Relaxed structures from a DFT study of interstitial Cu at the Frank partial of interstitial type in Si (Fd-3m)

They can include metastable forms and reference structures, such as a clean host or a free molecule. Learned potentials proposed many of the starting structures, and made any amorphous part.

The defect in the dipole's cell (CuSi624, charge +1), relaxed in r2SCAN:
625
Lattice="20.0514 -20.3168 -0.0005 20.2121 20.3168 -0.0013 0 0 15.3992" pbc="T T T"
Si 25.358 -12.395 0.024
Si 18.648 -9.759 0.022
Si 14.115 -9.165 0.007
Si 20.896 -9.012 0.043
Si 14.131 -6.773 0.045
Si 25.563 6.787 0.041
Si 18.798 9.021 0.04
Si 25.581 9.18 0.002
Si 21.046 9.771 0.019
Si 14.339 12.399 0.024
Si 25.373 -10.052 0.063
Si 27.658 -9.529 0.111
Si 27.658 -7.149 0.135
Si 20.918 -6.661 0.084
Si 29.919 -6.558 0.132
Si 23.197 -5.975 0.107
Si 16.365 -5.9 0.071
Si 23.239 -3.6 0.147
Si 16.375 -3.519 0.122
Si 11.797 -2.812 0.123
Si 18.651 -2.738 0.135
Si 21.034 2.752 0.129
Si 27.9 2.832 0.119
Si 23.312 3.534 0.121
Si 16.45 3.605 0.142
Si 23.328 5.914 0.067
Si 16.494 5.98 0.102
Si 9.778 6.559 0.136
Si 18.773 6.67 0.08
Si 12.042 7.142 0.122
Si 12.04 9.524 0.105
Si 14.323 10.056 0.061
Si 29.934 -4.16 0.172
Si 25.524 -2.889 0.188
Si 18.708 -0.366 0.194
Si 20.983 0.38 0.196
Si 14.164 2.894 0.17
Si 9.758 4.163 0.18
Si 25.532 -0.467 0.3
Si 14.174 0.473 0.282
Si 11.914 -0.296 0.428
Si 27.787 0.316 0.429
Si 8.302 -1.339 1.475
Si 31.397 1.357 1.487
Si 6.015 -1.136 1.6
Si 33.684 1.148 1.604
Si 35.852 -1.946 1.743
Si 33.744 -1.113 1.663
Si 5.955 1.125 1.658
Si 3.846 1.955 1.742
Si 37.817 1.981 1.737
Si 22.092 18.349 1.735
Si 19.751 -19.147 1.754
Si 17.565 -15.995 1.839
Si 6.386 -4.768 1.842
Si 8.504 -3.635 1.841
Si 31.193 3.654 1.842
Si 33.311 4.785 1.843
Si 22.133 16.007 1.836
Si 19.946 19.158 1.753
Si 24.12 -16.062 1.872
Si 19.759 -15.203 1.857
Si 26.443 -13.253 1.948
Si 13.082 -13.206 1.87
Si 19.755 -12.872 1.901
Si 15.265 -12.231 1.891
Si 21.99 -12.145 1.923
Si 15.272 -9.874 1.928
Si 10.808 -9.573 1.894
Si 17.5 -9.019 1.95
Si 10.855 -7.195 1.89
Si 33.331 -4.732 1.897
Si 35.627 -4.245 1.869
Si 6.364 4.739 1.901
Si 28.839 7.216 1.89
Si 22.195 9.032 1.947
Si 28.886 9.594 1.892
Si 24.422 9.888 1.924
Si 17.708 12.154 1.921
Si 24.432 12.246 1.887
Si 19.941 12.883 1.898
Si 26.614 13.223 1.867
Si 13.254 13.259 1.947
Si 19.939 15.214 1.855
Si 28.742 -10.445 2.038
Si 22.01 -9.81 1.965
Si 24.285 -9.185 1.99
Si 31.003 -7.492 2.041
Si 24.306 -6.822 2.027
Si 17.515 -6.657 1.991
Si 12.975 -6.032 1.974
Si 19.777 -5.883 2.011
Si 12.964 -3.595 2.038
Si 26.727 3.613 2.032
Si 19.915 5.894 2.008
Si 26.719 6.05 1.97
Si 13.108 6.207 2.049
Si 22.177 6.67 1.988
Si 15.388 6.827 2.023
Si 8.695 7.494 2.046
Si 15.411 9.19 1.987
Si 17.685 9.819 1.962
Si 10.956 10.444 2.033
Si 26.587 -6.205 2.057
Si 26.626 -3.798 2.095
Si 19.808 -3.519 2.052
Si 28.901 -3.146 2.131
Si 22.095 -2.787 2.071
Si 15.223 -2.736 2.053
Si 22.124 -0.411 2.127
Si 17.569 0.423 2.127
Si 17.594 2.799 2.069
Si 24.469 2.751 2.051
Si 10.792 3.155 2.139
Si 19.881 3.531 2.05
Si 13.07 3.8 2.085
Si 15.303 -0.341 2.179
Si 24.389 0.354 2.186
Si 28.823 -0.707 2.423
Si 10.878 0.718 2.427
Si 8.828 -0.069 3.337
Si 30.869 0.08 3.343
Si 5.038 -1.927 3.547
Si 32.541 -1.585 3.58
Si 7.155 1.595 3.577
Si 34.658 1.941 3.551
Si 20.762 -18.343 3.684
Si 2.884 -1.159 3.65
Si 36.849 -1.143 3.667
Si 2.847 1.154 3.667
Si 36.812 1.17 3.651
Si 18.935 18.354 3.683
Si 20.834 -16.001 3.778
Si 23.05 -15.263 3.8
Si 16.47 -15.227 3.77
Si 16.432 -12.906 3.811
Si 23.079 -12.95 3.844
Si 18.645 -12.099 3.829
Si 11.955 -10.231 3.819
Si 9.706 -6.54 3.804
Si 5.183 -4.216 3.758
Si 9.726 -4.15 3.789
Si 32.251 -3.871 3.819
Si 7.446 3.88 3.822
Si 29.968 4.17 3.787
Si 34.514 4.231 3.757
Si 29.989 6.561 3.803
Si 32.124 7.721 3.797
Si 27.739 10.251 3.817
Si 21.052 12.111 3.827
Si 27.784 12.615 3.797
Si 23.264 12.92 3.808
Si 16.617 12.958 3.842
Si 23.228 15.241 3.767
Si 16.647 15.272 3.796
Si 18.863 16.012 3.775
Si 25.359 -12.394 3.874
Si 25.373 -10.051 3.912
Si 18.648 -9.759 3.871
Si 14.116 -9.165 3.856
Si 20.896 -9.011 3.892
Si 14.132 -6.773 3.895
Si 20.92 -6.66 3.932
Si 16.366 -5.899 3.92
Si 23.327 5.914 3.917
Si 18.773 6.67 3.929
Si 25.56 6.791 3.89
Si 18.798 9.021 3.89
Si 25.579 9.183 3.852
Si 21.046 9.771 3.868
Si 14.323 10.056 3.91
Si 14.339 12.399 3.871
Si 27.658 -9.523 3.958
Si 27.656 -7.141 3.975
Si 29.918 -6.557 3.98
Si 23.198 -5.972 3.953
Si 29.939 -4.159 4.016
Si 23.24 -3.596 3.99
Si 16.378 -3.519 3.97
Si 25.525 -2.884 4.021
Si 11.796 -2.812 3.972
Si 18.655 -2.738 3.98
Si 18.708 -0.366 4.044
Si 20.984 0.379 4.043
Si 21.034 2.751 3.979
Si 27.898 2.831 3.964
Si 14.164 2.895 4.019
Si 23.312 3.533 3.968
Si 16.45 3.605 3.991
Si 9.758 4.163 4.03
Si 16.494 5.981 3.951
Si 9.778 6.559 3.985
Si 12.042 7.142 3.971
Si 12.04 9.523 3.953
Si 25.523 -0.462 4.134
Si 14.174 0.474 4.131
Si 11.914 -0.296 4.277
Si 27.78 0.314 4.265
Si 8.303 -1.339 5.324
Si 31.392 1.356 5.329
Si 6.015 -1.136 5.45
Si 33.741 -1.114 5.51
Si 5.956 1.125 5.508
Si 33.68 1.148 5.452
Si 19.749 -19.147 5.604
Si 35.85 -1.946 5.592
Si 3.846 1.955 5.592
Si 37.815 1.98 5.587
Si 22.091 18.348 5.585
Si 19.945 19.158 5.603
Si 24.12 -16.062 5.722
Si 17.565 -15.995 5.688
Si 19.759 -15.203 5.707
Si 13.082 -13.206 5.719
Si 15.265 -12.231 5.74
Si 10.808 -9.573 5.743
Si 10.854 -7.195 5.739
Si 6.386 -4.768 5.692
Si 33.337 -4.733 5.744
Si 35.631 -4.246 5.719
Si 8.504 -3.635 5.691
Si 31.194 3.653 5.687
Si 33.312 4.785 5.69
Si 28.84 7.216 5.736
Si 28.886 9.594 5.741
Si 24.431 12.247 5.737
Si 19.941 12.883 5.748
Si 26.614 13.224 5.717
Si 19.938 15.214 5.705
Si 22.132 16.007 5.686
Si 26.443 -13.253 5.797
Si 19.755 -12.872 5.75
Si 21.99 -12.145 5.772
Si 15.272 -9.874 5.778
Si 22.009 -9.81 5.814
Si 24.285 -9.185 5.838
Si 17.501 -9.019 5.799
Si 17.516 -6.657 5.841
Si 12.975 -6.032 5.823
Si 6.364 4.738 5.751
Si 26.718 6.054 5.817
Si 22.176 6.671 5.837
Si 22.194 9.033 5.797
Si 15.411 9.19 5.837
Si 17.685 9.819 5.812
Si 24.422 9.89 5.774
Si 17.707 12.154 5.77
Si 13.255 13.258 5.796
Si 28.742 -10.443 5.884
Si 31.005 -7.498 5.884
Si 24.306 -6.821 5.873
Si 26.586 -6.204 5.902
Si 19.778 -5.883 5.859
Si 26.622 -3.796 5.932
Si 12.963 -3.595 5.886
Si 19.807 -3.519 5.9
Si 22.094 -2.786 5.914
Si 15.223 -2.736 5.9
Si 17.593 2.799 5.919
Si 24.467 2.752 5.9
Si 19.88 3.532 5.898
Si 26.725 3.618 5.873
Si 13.07 3.8 5.935
Si 19.914 5.895 5.858
Si 13.108 6.208 5.899
Si 15.388 6.827 5.873
Si 8.695 7.494 5.895
Si 10.957 10.44 5.881
Si 28.897 -3.143 5.967
Si 22.124 -0.41 5.976
Si 15.302 -0.341 6.029
Si 17.567 0.423 5.975
Si 24.39 0.355 6.029
Si 10.793 3.156 5.989
Si 28.825 -0.7 6.255
Si 10.878 0.718 6.277
Si 8.828 -0.069 7.187
Si 30.87 0.08 7.192
Si 5.039 -1.927 7.397
Si 32.54 -1.585 7.43
Si 7.156 1.595 7.427
Si 34.654 1.942 7.4
Si 20.762 -18.343 7.533
Si 2.884 -1.159 7.5
Si 36.846 -1.143 7.517
Si 2.848 1.154 7.516
Si 36.809 1.17 7.501
Si 18.933 18.354 7.533
Si 20.834 -16.001 7.627
Si 23.05 -15.264 7.65
Si 16.471 -15.227 7.619
Si 5.183 -4.216 7.608
Si 9.727 -4.15 7.639
Si 29.973 4.176 7.633
Si 34.515 4.232 7.605
Si 32.125 7.723 7.646
Si 27.784 12.615 7.646
Si 23.227 15.241 7.617
Si 16.647 15.272 7.647
Si 18.863 16.012 7.626
Si 23.079 -12.95 7.694
Si 16.432 -12.906 7.661
Si 25.359 -12.395 7.723
Si 18.645 -12.099 7.679
Si 11.955 -10.23 7.668
Si 18.648 -9.759 7.72
Si 14.116 -9.164 7.705
Si 20.897 -9.011 7.741
Si 14.131 -6.773 7.744
Si 9.707 -6.54 7.654
Si 32.259 -3.871 7.666
Si 7.447 3.881 7.672
Si 29.99 6.565 7.651
Si 25.56 6.792 7.738
Si 18.798 9.021 7.74
Si 25.579 9.184 7.702
Si 21.046 9.771 7.719
Si 27.74 10.251 7.666
Si 21.052 12.111 7.677
Si 14.339 12.399 7.721
Si 23.264 12.92 7.659
Si 16.618 12.958 7.693
Si 25.372 -10.052 7.76
Si 27.657 -9.528 7.806
Si 27.657 -7.146 7.818
Si 20.919 -6.661 7.781
Si 29.922 -6.571 7.825
Si 23.199 -5.973 7.8
Si 16.365 -5.899 7.768
Si 29.947 -4.178 7.828
Si 23.236 -3.597 7.833
Si 16.374 -3.519 7.818
Si 11.798 -2.812 7.822
Si 18.649 -2.737 7.825
Si 21.032 2.754 7.827
Si 27.898 2.849 7.805
Si 23.309 3.537 7.814
Si 16.45 3.605 7.841
Si 23.327 5.917 7.766
Si 16.494 5.981 7.801
Si 9.778 6.56 7.834
Si 18.773 6.67 7.78
Si 12.042 7.142 7.821
Si 12.04 9.523 7.803
Si 14.323 10.056 7.76
Si 25.521 -2.885 7.862
Si 18.706 -0.365 7.893
Si 20.98 0.382 7.889
Si 14.164 2.895 7.869
Si 9.759 4.163 7.879
Si 25.523 -0.46 7.984
Si 14.174 0.473 7.981
Si 11.914 -0.296 8.127
Si 27.778 0.34 8.081
Si 8.303 -1.339 9.174
Si 31.393 1.363 9.18
Si 6.015 -1.136 9.3
Si 33.682 1.148 9.305
Si 35.848 -1.945 9.443
Si 33.738 -1.114 9.361
Si 5.956 1.125 9.357
Si 3.846 1.955 9.441
Si 37.816 1.981 9.435
Si 22.092 18.349 9.434
Si 19.75 -19.147 9.453
Si 17.564 -15.995 9.538
Si 6.386 -4.768 9.542
Si 8.504 -3.635 9.541
Si 31.196 3.661 9.535
Si 33.316 4.788 9.539
Si 22.133 16.007 9.536
Si 19.945 19.158 9.452
Si 24.12 -16.062 9.572
Si 19.759 -15.203 9.557
Si 26.443 -13.253 9.647
Si 13.083 -13.203 9.568
Si 19.755 -12.872 9.6
Si 15.266 -12.23 9.589
Si 21.99 -12.146 9.622
Si 15.272 -9.873 9.627
Si 10.809 -9.573 9.592
Si 17.5 -9.019 9.648
Si 10.855 -7.194 9.589
Si 33.335 -4.734 9.596
Si 35.629 -4.246 9.569
Si 6.364 4.738 9.6
Si 28.841 7.217 9.586
Si 22.194 9.032 9.647
Si 28.887 9.595 9.591
Si 24.422 9.889 9.625
Si 17.707 12.154 9.62
Si 24.431 12.246 9.588
Si 19.941 12.883 9.598
Si 26.614 13.223 9.567
Si 13.256 13.257 9.646
Si 19.939 15.214 9.555
Si 28.743 -10.444 9.734
Si 22.009 -9.811 9.663
Si 24.286 -9.187 9.688
Si 31.006 -7.497 9.739
Si 24.303 -6.822 9.722
Si 17.514 -6.658 9.69
Si 12.976 -6.031 9.672
Si 19.776 -5.884 9.708
Si 12.964 -3.595 9.737
Si 19.794 -3.521 9.746
Si 22.074 -2.779 9.743
Si 24.463 2.76 9.747
Si 19.88 3.531 9.749
Si 26.723 3.622 9.719
Si 19.914 5.895 9.708
Si 26.718 6.058 9.667
Si 13.108 6.207 9.749
Si 22.176 6.67 9.688
Si 15.388 6.827 9.723
Si 8.696 7.494 9.745
Si 15.411 9.19 9.687
Si 17.685 9.819 9.662
Si 10.957 10.441 9.732
Si 26.595 -6.243 9.765
Si 26.605 -3.84 9.762
Si 28.95 -3.177 9.804
Si 15.224 -2.736 9.751
Si 22.115 -0.404 9.823
Si 17.568 0.423 9.826
Si 17.593 2.799 9.769
Si 10.793 3.156 9.838
Si 13.07 3.8 9.785
Si 15.302 -0.34 9.879
Si 24.38 0.364 9.869
Si 28.949 -0.652 10.007
Si 10.878 0.718 10.127
Cu 27.269 -1.835 11.049
Si 8.828 -0.069 11.037
Si 30.905 0.113 11.077
Si 5.039 -1.927 11.246
Si 32.547 -1.588 11.287
Si 2.884 -1.159 11.349
Si 36.812 1.171 11.35
Si 7.156 1.595 11.277
Si 34.658 1.943 11.25
Si 20.762 -18.343 11.382
Si 36.849 -1.142 11.366
Si 2.848 1.154 11.366
Si 18.934 18.354 11.381
Si 20.834 -16.001 11.477
Si 23.05 -15.264 11.499
Si 16.47 -15.228 11.469
Si 23.079 -12.95 11.544
Si 16.431 -12.906 11.511
Si 18.644 -12.101 11.529
Si 11.956 -10.227 11.519
Si 9.707 -6.541 11.504
Si 5.183 -4.216 11.457
Si 9.727 -4.15 11.489
Si 32.26 -3.875 11.522
Si 7.446 3.88 11.522
Si 29.984 4.186 11.484
Si 34.513 4.233 11.457
Si 29.994 6.573 11.502
Si 32.129 7.727 11.497
Si 27.74 10.25 11.517
Si 21.052 12.111 11.527
Si 27.784 12.614 11.496
Si 23.264 12.92 11.509
Si 16.618 12.958 11.542
Si 23.228 15.241 11.467
Si 16.647 15.272 11.498
Si 18.862 16.012 11.475
Si 25.359 -12.395 11.573
Si 25.373 -10.051 11.612
Si 18.645 -9.761 11.571
Si 14.117 -9.163 11.555
Si 20.893 -9.017 11.592
Si 14.132 -6.771 11.594
Si 20.908 -6.668 11.632
Si 16.366 -5.899 11.619
Si 27.906 2.872 11.65
Si 23.327 5.915 11.617
Si 18.773 6.67 11.63
Si 25.561 6.79 11.591
Si 18.798 9.021 11.59
Si 25.58 9.182 11.553
Si 21.046 9.771 11.569
Si 14.323 10.055 11.61
Si 14.339 12.399 11.572
Si 27.66 -9.533 11.659
Si 27.665 -7.153 11.689
Si 29.926 -6.565 11.681
Si 23.19 -5.991 11.654
Si 29.951 -4.167 11.725
Si 23.147 -3.617 11.68
Si 16.376 -3.519 11.67
Si 11.797 -2.812 11.672
Si 18.653 -2.737 11.68
Si 18.706 -0.365 11.744
Si 20.982 0.381 11.744
Si 21.033 2.753 11.679
Si 14.164 2.895 11.719
Si 23.311 3.533 11.669
Si 16.45 3.605 11.691
Si 9.758 4.163 11.729
Si 16.494 5.981 11.651
Si 9.778 6.559 11.685
Si 12.042 7.142 11.671
Si 12.04 9.524 11.654
Si 25.426 -2.99 11.779
Si 25.499 -0.403 11.845
Si 14.173 0.473 11.831
Si 11.914 -0.296 11.977
Si 27.831 0.355 11.988
Si 8.303 -1.339 13.024
Si 6.015 -1.136 13.149
Si 31.403 1.376 13.059
Si 33.746 -1.113 13.215
Si 5.956 1.125 13.207
Si 33.69 1.149 13.156
Si 19.751 -19.147 13.302
Si 35.854 -1.946 13.293
Si 3.846 1.956 13.291
Si 37.817 1.981 13.285
Si 22.092 18.349 13.284
Si 19.945 19.159 13.302
Si 24.12 -16.062 13.422
Si 17.564 -15.995 13.388
Si 19.758 -15.204 13.407
Si 13.084 -13.202 13.42
Si 15.267 -12.229 13.44
Si 10.809 -9.573 13.443
Si 10.855 -7.195 13.439
Si 6.386 -4.768 13.391
Si 35.631 -4.245 13.42
Si 8.504 -3.635 13.391
Si 31.194 3.671 13.395
Si 33.316 4.791 13.392
Si 28.842 7.215 13.438
Si 28.887 9.594 13.441
Si 24.432 12.246 13.437
Si 19.941 12.883 13.448
Si 26.614 13.223 13.417
Si 19.938 15.214 13.405
Si 22.132 16.007 13.386
Si 26.443 -13.253 13.498
Si 19.754 -12.873 13.45
Si 21.989 -12.147 13.472
Si 15.272 -9.873 13.478
Si 22.008 -9.812 13.515
Si 24.284 -9.188 13.539
Si 17.5 -9.019 13.499
Si 17.513 -6.658 13.541
Si 12.976 -6.032 13.523
Si 33.337 -4.734 13.452
Si 6.364 4.739 13.45
Si 26.721 6.05 13.516
Si 22.176 6.67 13.538
Si 22.195 9.032 13.497
Si 15.411 9.19 13.537
Si 17.685 9.819 13.512
Si 24.422 9.889 13.475
Si 17.707 12.154 13.47
Si 13.256 13.257 13.497
Si 28.744 -10.446 13.588
Si 31.006 -7.495 13.594
Si 24.303 -6.824 13.58
Si 26.588 -6.227 13.614
Si 19.775 -5.885 13.562
Si 12.964 -3.595 13.587
Si 19.796 -3.521 13.605
Si 22.079 -2.785 13.635
Si 15.224 -2.736 13.602
Si 17.593 2.799 13.619
Si 24.469 2.754 13.601
Si 19.881 3.531 13.6
Si 26.731 3.608 13.583
Si 13.07 3.8 13.635
Si 19.915 5.894 13.558
Si 13.108 6.208 13.599
Si 15.388 6.827 13.573
Si 8.696 7.492 13.596
Si 10.957 10.442 13.583
Si 26.618 -3.825 13.668
Si 28.898 -3.147 13.674
Si 22.122 -0.409 13.676
Si 15.302 -0.341 13.729
Si 17.568 0.423 13.677
Si 10.793 3.156 13.688
Si 24.39 0.358 13.767
Si 28.836 -0.703 13.986
Si 10.878 0.718 13.977
Si 8.828 -0.069 14.887
Si 30.879 0.082 14.905
Si 5.038 -1.927 15.096
Si 32.547 -1.587 15.133
Si 7.155 1.595 15.127
Si 34.662 1.944 15.103
Si 20.762 -18.343 15.232
Si 2.884 -1.159 15.199
Si 36.85 -1.143 15.217
Si 2.848 1.154 15.215
Si 36.815 1.171 15.201
Si 18.935 18.354 15.232
Si 20.834 -16.001 15.327
Si 23.05 -15.264 15.349
Si 16.471 -15.227 15.32
Si 5.183 -4.216 15.307
Si 9.727 -4.15 15.339
Si 29.968 4.175 15.342
Si 34.515 4.233 15.308
Si 32.124 7.722 15.348
Si 27.784 12.614 15.346
Si 23.227 15.241 15.316
Si 16.648 15.272 15.349
Si 18.863 16.012 15.326
Si 23.079 -12.951 15.394
Si 16.432 -12.905 15.361
Si 18.645 -12.099 15.379
Si 11.955 -10.231 15.369
Si 9.707 -6.541 15.354
Si 32.248 -3.872 15.368
Si 7.446 3.881 15.372
Si 29.988 6.564 15.355
Si 27.74 10.25 15.367
Si 21.052 12.111 15.376
Si 23.264 12.92 15.358
Si 16.618 12.958 15.393
